Relaxed structures: amorphous Y86Hf14 oxide

A learned potential made each cell by melting and quenching, and DFT then relaxed it at 0 K.

A cell of the glass, with its volume free (Hf5O61Y34), relaxed in r2SCAN+rVV10:
100
Lattice="11.2676 0 0 0 11.2676 0 0 0 11.2676" pbc="T T T"
Y 9.054 2.185 0.093
O 2.362 9.759 0.06
Y 8.699 7.934 0.569
O 1.828 1.215 0.736
Y 0.31 10.871 0.697
O 7.253 0.849 0.825
O 10.79 8.772 0.831
O 6.858 9.315 0.786
Y 11.182 5.384 0.886
O 1.69 4.031 1.054
Y 5.532 7.62 1.104
Y 3.621 0.045 1.309
O 5.92 4.521 1.377
Y 3.678 4.607 1.458
O 10.304 1.177 1.575
Y 2.204 8.08 1.612
O 8.228 3.234 1.851
O 9.388 6.303 1.961
Y 6.11 2.36 2.192
O 3.782 6.622 2.226
O 3.733 2.654 2.386
O 3.946 9.302 2.422
O 10.868 3.776 2.546
Y 1.323 2.356 2.607
Y 7.157 10.624 2.569
Y 7.763 5.181 2.775
O 0.784 6.629 2.772
O 5.201 0.405 2.88
O 8.575 8.983 2.896
O 0.901 9.882 2.898
O 6.522 7.065 2.998
Y 10.591 8.282 3.091
Hf 9.537 2.3 3.238
O 7.963 1.12 3.639
O 2.393 0.736 3.99
O 11.011 1.327 4.139
O 5.857 2.993 4.233
Y 11.175 5.169 4.16
Y 4.679 6.744 4.229
O 9.039 3.973 4.393
Y 3.957 10.413 4.401
Y 3.714 2.61 4.674
O 1.485 3.674 4.687
Y 7.62 8.118 4.696
O 9.421 6.696 4.787
O 6.467 10.041 4.796
Hf 0.589 10.901 4.83
O 3.817 4.995 4.982
O 10.666 9.172 5.102
Y 6.73 1.351 5.388
O 6.567 6.087 5.474
O 4.318 8.433 5.646
O 4.71 0.713 5.94
O 2.094 10.047 5.91
O 0.705 6.475 6.08
Y 8.289 4.8 6.228
Hf 10.239 7.653 6.467
Y 1.972 4.552 6.679
Y 2.373 7.99 6.698
O 11.097 0.107 6.765
O 6.794 3.164 6.757
Y 5.176 4.833 6.805
O 3.672 3.173 6.931
O 8.281 8.679 6.879
Y 5.767 9.912 6.975
O 7.185 0.385 7.478
O 9.326 3.333 7.541
O 3.354 6.11 7.472
O 9.276 6.235 7.622
O 11.121 8.739 7.85
O 3.859 10.504 8.092
Y 1.459 10.885 8.096
Y 4.304 1.49 8.157
Y 9.508 10.512 8.153
Hf 7.739 2.334 8.409
O 6.362 5.626 8.439
O 1.194 4.65 8.805
Y 7.572 7.42 8.826
O 2.286 8.445 8.837
O 2.279 1.474 8.879
O 5.892 9.027 8.993
Y 10.16 4.693 9.078
O 5.912 2.459 9.318
O 8.671 0.875 9.561
Y 2.857 6.142 9.626
O 8.674 9.155 9.829
Hf 3.898 9.394 9.835
O 11.258 10.607 9.756
O 8.188 3.695 9.927
Y 0.173 8.263 10.012
Y 1.683 2.941 10.397
Y 6.201 4.578 10.367
O 10.027 6.528 10.383
Y 6.968 10.742 10.4
O 3.849 4.396 10.497
O 4.135 7.597 10.729
O 4.748 11.014 10.734
O 10.828 3.451 10.76
O 7.049 6.674 10.985
O 1.44 6.782 11.179

A cell of the glass, with its volume free (Hf6O63Y34), relaxed in r2SCAN+rVV10:
103
Lattice="11.479 0 0 0 11.479 0 0 0 11.479" pbc="T T T"
O 7.062 5.166 0.109
Y 7.825 8.879 0.079
O 0.936 7.818 0.239
Y 10.949 6.202 0.268
O 7.942 2.295 0.374
O 2.731 1.954 0.628
Y 6.173 3.436 1.106
O 9.088 7.253 1.095
O 5.949 7.98 1.189
Hf 3.468 0.148 1.323
O 3.422 9.415 1.305
Y 9.69 3.229 1.433
Y 7.25 0.4 1.527
O 10.726 9.791 1.548
O 0.052 2.025 1.575
O 1.498 11.154 1.566
Y 1.612 3.61 1.782
Y 1.363 8.94 2.003
O 11.169 4.837 2.053
Y 7.108 6.24 2.103
O 7.943 9.788 2.191
O 5.262 11.085 2.182
O 5.057 4.944 2.304
O 9.038 1.379 2.639
Y 10.807 0.175 2.715
Hf 9.702 8.51 2.654
O 6.316 2.069 2.823
O 8.276 4.379 2.769
Y 4.801 8.789 2.838
O 11.345 7.515 3.244
O 3.252 0.996 3.276
O 3.056 7.38 3.431
O 2.376 4.465 3.68
Hf 4.03 5.619 3.831
O 8.354 7.326 3.809
Y 10.249 5.569 4.004
O 5.759 6.845 4.085
Y 5.233 0.761 4.206
Y 7.972 2.548 4.237
O 9.734 9.882 4.175
O 1.212 9.79 4.364
Y 7.582 9.699 4.49
O 7.425 0.303 4.722
O 11.327 0.702 4.728
O 5.249 9.987 4.664
Y 2.015 0.323 4.854
O 9.955 3.591 4.981
Y 1.52 7.769 5.162
O 7.064 4.362 5.617
O 0.415 5.887 5.616
Hf 7.038 6.533 5.644
O 4.051 4.84 5.78
Y 1.942 4.268 5.916
O 9.06 6.019 5.953
Y 10.86 10.202 5.957
O 5.745 1.865 6.052
O 6.941 8.48 6.224
O 1.749 2.132 6.3
Y 10.979 2.083 6.344
O 3.27 7.715 6.432
O 3.119 10.975 6.529
O 8.751 2.105 6.655
Y 4.604 9.414 6.652
Hf 8.754 4.155 6.806
Y 7.274 0.533 7.002
O 0.174 8.465 7.069
Y 5.471 3.678 7.184
O 8.942 10.42 7.172
O 5.92 6.218 7.315
O 0.046 0.247 7.408
Y 10.631 6.585 7.528
O 10.574 4.05 7.744
O 2.133 4.851 8.021
Y 3.742 6.311 8.068
Y 2.239 0.643 8.175
O 5.846 10.505 8.189
Y 7.727 8.8 8.307
O 7.526 3.961 8.393
O 8.597 6.782 8.417
O 4.259 1.717 8.664
O 7.369 1.137 9.098
Y 10.234 10.994 9.088
O 4.819 4.685 9.247
O 3.331 8.033 9.44
O 1.56 2.209 9.549
Y 0.552 4.218 9.493
Y 6.845 5.815 9.523
O 0.068 6.479 9.51
Y 1.209 8.42 9.699
Hf 5.564 0.52 9.822
O 0.888 10.642 9.751
Y 8.689 2.69 9.905
O 6.458 7.996 9.946
O 9.162 9.345 9.909
O 10.292 1.251 10.296
Y 3.512 3.137 10.26
O 3.855 11.102 10.707
O 10.173 4.198 10.877
Y 4.671 8.988 10.927
O 6.552 10.684 11.143
Y 0.819 0.929 11.24
O 5.28 2.017 11.207
O 1.814 4.497 11.295

A cell of the glass, with its volume free (Hf6O63Y34), relaxed in r2SCAN+rVV10:
103
Lattice="11.3477 0 0 0 11.3477 0 0 0 11.3477" pbc="T T T"
O 7.129 9.694 0.013
Hf 3.218 1.959 0.141
O 7.325 1.626 0.333
O 4.22 8.944 0.268
O 1.089 5.198 0.648
O 8.163 7.182 0.704
O 4.535 0.371 0.814
O 4.948 6.261 0.832
Y 2.611 6.556 1.132
Y 9.062 2.547 1.254
O 9.75 4.62 1.344
Y 0.371 0.751 1.375
O 4.513 3.019 1.405
Y 5.985 8.019 1.531
Y 8.916 9.278 1.473
O 9.525 11.332 1.557
O 1.932 2.321 1.76
Y 3.443 10.238 2.009
Y 5.911 4.663 2.104
Y 5.98 1.385 2.266
Y 0.585 4.037 2.373
O 10.603 8.265 2.433
O 1.433 10.714 2.599
O 10.644 2.161 2.79
Y 9.412 6.401 2.765
O 2.328 8.159 2.867
O 2.71 5.169 3.048
O 7.121 10.999 3.002
O 7.92 2.373 3.107
O 7.769 8.303 3.229
O 4.965 9.174 3.239
O 5.594 6.532 3.322
O 7.772 5.173 3.411
O 4.058 0.691 3.48
Y 3.343 2.919 3.508
Hf 0.606 9.154 3.538
Y 9.031 0.51 3.79
O 5.436 3.338 3.956
O 10.751 5.067 3.951
Y 3.671 7.026 4.292
Hf 6.621 9.616 4.36
O 10.738 10.615 4.368
O 1.413 2.976 4.677
Y 9.054 3.753 4.665
Hf 6.849 6.256 4.948
O 0.216 8.207 5.289
Y 0.471 1.092 5.421
O 8.862 6.782 5.437
O 8.262 10.405 5.411
Y 3.813 11.344 5.489
O 9.655 1.767 5.621
Y 0.857 4.847 5.71
O 1.777 10.729 5.742
O 5.009 5.654 5.829
O 2.253 6.488 5.843
O 6.499 8.078 5.802
Y 9.565 8.733 5.905
O 3.754 8.72 5.976
O 7.547 4.688 6.103
O 5.761 10.64 6.059
Y 5.696 3.442 6.225
O 3.91 2.02 6.267
O 10.311 4.337 6.711
Y 1.707 8.711 6.74
Y 7.56 0.097 7.295
O 7.215 2.23 7.327
Hf 5.285 8.916 7.324
Y 3.519 5.89 7.507
Y 8.955 5.801 7.608
O 0.713 1.646 7.657
O 1.967 4.386 7.687
Y 9.727 2.478 7.797
O 9.641 8.056 8.004
Y 2.98 2.544 8.227
O 6.932 9.511 8.319
O 4.918 4.124 8.403
O 1.533 7.192 8.431
O 9.55 0.323 8.488
O 4.79 7.396 8.576
O 4.061 10.005 8.591
O 0.917 9.666 8.699
O 8.709 3.758 9.223
O 7.444 6.358 9.245
Y 0.405 0.337 9.361
O 6.936 0.542 9.367
Y 6.569 2.669 9.607
Hf 11.254 8.102 9.587
O 10.489 6.151 9.655
Y 8.031 8.365 9.709
O 4.442 1.663 9.797
Y 1.236 5.096 9.834
Y 3.01 8.402 9.819
Y 5.379 5.7 10.078
O 2.11 3.056 10.189
O 3.177 6.058 10.186
Y 5.29 10.854 10.308
Y 8.672 0.129 10.61
O 9.877 9.343 10.601
Y 8.754 5.32 10.849
O 10.456 1.475 10.913
O 1.894 0.35 11.095
O 1.244 7.953 11.069
O 6.762 4.358 11.268

A cell of the glass, with its volume free (Hf5O61Y34), relaxed in r2SCAN+rVV10:
100
Lattice="11.2988 0 0 0 11.2988 0 0 0 11.2988" pbc="T T T"
O 2.184 6.732 0.113
O 10.153 1.894 0.21
Y 3.285 8.659 0.193
O 7.031 10.86 0.246
O 6.765 2.295 0.251
Y 8.46 9.262 0.449
Y 10.349 4.22 0.54
Y 6.758 6.539 0.465
Y 0.269 7.79 0.588
Y 3.651 5.304 0.832
O 4.593 0.717 1.295
Y 8.386 1.134 1.346
O 2.509 3.261 1.423
O 1.473 9.349 1.374
O 8.492 5.346 1.492
Y 0.595 1.152 1.709
O 0.116 5.806 1.717
O 5.523 5.571 1.934
O 6.862 8.269 1.865
O 9.858 8.393 1.929
Y 5.735 10.209 2.225
O 4.029 8.741 2.366
O 11.235 3.188 2.529
O 10.18 0.573 2.843
Y 7.018 4.287 2.909
O 7.664 10.96 2.878
Y 3.711 1.786 2.981
O 8.062 2.412 2.958
O 3.066 5.596 2.996
Hf 1.312 4.642 3.091
Y 9.701 6.389 3.109
O 1.956 0.518 3.341
Y 2.175 9.641 3.357
Y 5.258 7.301 3.577
Y 9.549 9.879 3.805
O 4.896 0.094 3.92
O 5.357 2.983 3.907
Y 9.913 2.571 4.263
O 8.872 4.623 4.257
Y 6.832 1.206 4.354
O 0.229 5.697 4.376
O 0.277 9.757 4.513
O 2.273 3.456 4.563
O 6.224 5.512 4.685
O 9.295 7.684 4.843
O 6.061 8.864 4.848
Y 4.104 4.714 4.918
O 3.747 6.914 5.327
O 2.773 9.675 5.526
O 8.584 10.613 5.65
O 0.197 2.025 5.786
O 8.229 2.337 5.778
Y 4.895 10.372 5.93
Y 1.063 11.25 5.863
Y 7.646 4.484 6.115
Y 10.788 6.545 6.233
O 5.951 0.926 6.337
Y 7.769 8.516 6.299
Hf 1.815 2.992 6.625
O 2.883 1.118 6.8
Hf 2.929 7.991 6.758
O 3.688 3.89 6.939
O 0.913 4.758 7.289
O 9.355 5.201 7.258
Y 7.902 0.574 7.352
O 1.035 7.677 7.359
O 6.743 9.915 7.646
Y 4.828 2.11 7.69
O 9.608 8.07 7.671
O 6.362 3.752 7.787
O 6.717 6.957 7.76
O 3.952 9.462 7.792
O 0.527 10.655 7.996
O 3.543 6.847 8.265
Y 10.632 3.687 8.442
O 1.066 2.231 8.512
O 9.284 1.863 8.644
Y 5.121 5.421 8.672
Hf 11.16 8.835 8.784
O 6.486 1.256 9.036
Y 8.617 6.452 9.026
Y 5.703 8.664 9.08
Y 2.659 10.914 9.068
Y 1.73 6.035 9.31
O 3.895 1.456 9.624
Y 10.853 0.694 9.693
Y 7.541 3.149 9.702
O 1.685 8.963 9.826
O 10.902 7.056 9.859
O 3.51 4.543 10.003
O 9.287 4.484 9.951
O 6.791 5.199 10.039
O 0.641 4.269 10.275
O 7.665 7.997 10.293
O 10.143 9.915 10.257
Y 2.264 2.758 10.443
O 4.519 10.182 10.377
Hf 5.517 0.748 10.796
O 4.867 7.186 10.769
O 1.401 0.709 10.881

A cell of the glass, with its volume free (Hf6O63Y34), relaxed in r2SCAN+rVV10:
103
Lattice="11.2401 0 0 0 11.2401 0 0 0 11.2401" pbc="T T T"
O 1.67 0.537 0.094
O 3.357 3.249 0.141
O 7.205 6.433 0.42
O 5.524 8.733 0.421
O 11.218 9.243 0.368
O 4.283 5.803 0.494
Y 4.097 10.46 0.528
Y 9.823 7.507 0.779
Hf 1.607 2.363 1.013
Y 7.248 1.986 1.08
Y 10.588 11.205 1.137
O 0.808 6.879 1.277
Y 7.436 9.876 1.439
Y 9.983 4.02 1.525
O 1.067 4.328 1.576
Hf 5.518 7.006 1.613
O 11.054 2.004 1.93
Y 1.678 8.758 1.873
Y 3.876 4.266 2.105
O 5.727 11.095 2.131
O 8.689 0.378 2.179
O 5.567 2.879 2.396
O 9.121 8.702 2.487
O 8.377 3.117 2.635
O 9.686 5.988 2.585
O 2.744 2.331 2.717
O 3.24 10.475 2.73
O 3.9 7.582 2.831
O 6.585 8.299 2.849
O 0.413 10.529 2.944
O 5.794 5.58 3.112
Y 0.629 5.872 3.313
Y 4.623 1.239 3.417
Y 9.761 1.656 3.814
Y 8.058 6.913 3.785
Y 4.903 9.34 3.822
O 2.687 4.979 3.888
O 0.911 7.951 3.972
Y 6.864 3.757 4.157
O 10.983 3.935 4.242
Y 10.269 9.337 4.209
Y 1.914 11.028 4.485
Y 1.731 3.048 4.711
Y 4.223 6.246 4.898
O 5.803 2.057 5.043
O 3.239 1.471 5.177
O 0.279 1.326 5.29
O 8.582 2.625 5.325
O 8.043 5.306 5.275
O 3.267 9.378 5.384
O 5.917 10.48 5.417
O 9.116 10.937 5.425
O 9.102 7.957 5.494
O 6.054 7.504 5.588
O 0.487 9.979 5.793
O 5.283 4.601 5.86
Y 9.818 4.265 6.149
Y 1.587 8.174 6.199
Y 7.385 1.069 6.299
O 0.176 6.173 6.338
Y 7.422 9.123 6.344
Hf 4.51 2.72 6.602
O 2.632 3.748 6.59
O 2.965 6.592 6.789
Hf 10.747 0.152 6.861
Y 6.768 5.821 7.05
Y 4.365 10.12 7.229
O 6.43 2.609 7.521
O 4.145 0.954 7.63
Hf 1.587 5.198 7.583
O 9.233 1.145 7.835
O 0.077 3.824 7.795
Y 9.975 7.248 7.798
O 6.846 10.791 7.966
O 8.744 5.244 8.058
O 7.831 7.833 8.065
O 2.291 9.306 8.088
O 10.34 9.61 8.127
O 0.828 0.779 8.306
O 4.956 8.532 8.623
O 4.183 3.184 8.682
O 0.713 6.851 8.89
O 5.966 5.716 9.199
Y 3.107 7.669 9.243
Y 5.904 1.41 9.266
Y 2.612 1.757 9.289
Y 10.407 2.342 9.349
O 2.761 5.371 9.364
Y 8.602 10.57 9.363
Y 0.852 10.093 9.736
Y 6.587 7.866 9.895
Hf 4.573 4.455 10.138
O 4.171 0.565 10.2
Y 7.945 4.823 10.173
O 10.279 0.332 10.289
O 0.903 3.098 10.426
O 6.222 3.309 10.661
O 7.178 0.327 10.822
Y 1.01 5.417 10.844
O 8.391 8.912 10.823
O 10.013 5.527 10.937
O 8.932 3.008 11.005
O 2.638 8.961 10.997

A cell of the glass, with its volume free (Hf5O61Y34), relaxed in r2SCAN+rVV10:
100
Lattice="11.4159 0 0 0 11.4159 0 0 0 11.4159" pbc="T T T"
Y 10.654 1.324 0.094
O 3.716 10.38 0.098
O 0.865 8.028 0.17
O 6.171 0.962 0.328
O 6.68 8.907 0.278
O 1.119 2.438 0.634
O 11.358 5.464 0.661
Y 4.815 2.746 1.009
Y 2.223 0.358 1.097
O 3.383 4.549 1.071
O 9.017 11.284 1.092
Y 9.463 4.51 1.151
O 9.48 8.405 1.188
Y 7.591 7.183 1.331
O 5.624 6.137 1.534
Y 5.53 10.433 1.503
Y 7.957 1.569 1.844
Y 3.757 7.206 1.844
Y 1.409 4.301 1.904
O 9.987 2.535 1.957
Y 11.411 7.414 2.002
O 7.925 5.266 2.517
O 4.129 0.673 2.587
O 4.37 9.042 2.749
O 1.875 6.56 2.83
Y 8.806 9.895 2.806
O 1.548 10.497 2.779
O 5.828 3.235 2.983
O 6.937 11.376 2.995
O 10.692 5.265 3.218
Hf 6.056 5.216 3.32
O 7.499 8.159 3.286
O 1.296 3.169 3.832
O 10.05 11.291 3.831
Y 10.378 3.067 4.047
O 4.429 6.252 4.003
O 10.798 8.166 4.024
Y 3.357 10.45 3.989
Y 5.612 1.344 4.226
O 8.32 2.3 4.35
Y 0.313 10.233 4.592
Y 2.545 6.957 4.932
Hf 10.434 6.268 5.007
O 6.779 5.591 5.287
Y 7.488 8.004 5.423
O 2.281 9.054 5.442
O 1.872 0.33 5.45
Hf 1.762 2.336 5.549
O 3.844 2.448 5.485
Y 9.03 0.465 5.655
O 9.744 4.467 5.736
O 7.712 10.146 5.691
O 11.119 1.968 5.813
O 4.651 11.113 5.766
O 6.502 1.748 6.141
Y 7.637 3.679 6.119
O 0.639 6.437 6.112
O 9.345 7.336 6.279
O 10.611 10.333 6.555
O 3.211 6.164 6.863
Y 5.299 6.096 7.013
O 5.988 8.201 7.042
O 1.426 3.595 7.129
Y 2.845 10.592 7.121
Hf 4.846 2.233 7.222
Y 6.238 10.459 7.232
O 5.65 3.993 7.497
Y 11.086 8.371 7.464
O 9.224 1.287 7.631
Y 10.53 3.294 7.645
Hf 1.578 5.538 7.941
O 8.336 3.664 8.236
O 3.256 1.321 8.278
O 1.206 9.961 8.338
Y 10.972 0.006 8.523
O 5.99 1.088 8.501
O 11.107 5.173 8.698
O 4.21 9.896 8.713
O 1.224 7.323 8.862
O 5.857 6.297 9.233
O 11.359 2.053 9.322
O 10.029 8.589 9.331
O 7.014 10.098 9.3
Y 7.946 1.564 9.386
O 2.627 4.633 9.418
Y 5.571 8.443 9.735
Y 1.97 2.582 9.801
Y 7.397 4.757 9.818
O 9.454 0.15 10.005
Y 4.667 0.315 10.024
Y 10.908 6.735 10.291
Y 2.079 9.126 10.267
Y 4.213 5.429 10.618
Y 8.716 9.701 10.749
O 5.728 3.849 10.811
O 0.857 11.204 10.905
O 3.841 7.571 10.956
O 3.469 1.721 11.109
O 8.588 2.878 11.14
O 8.68 6.003 11.058
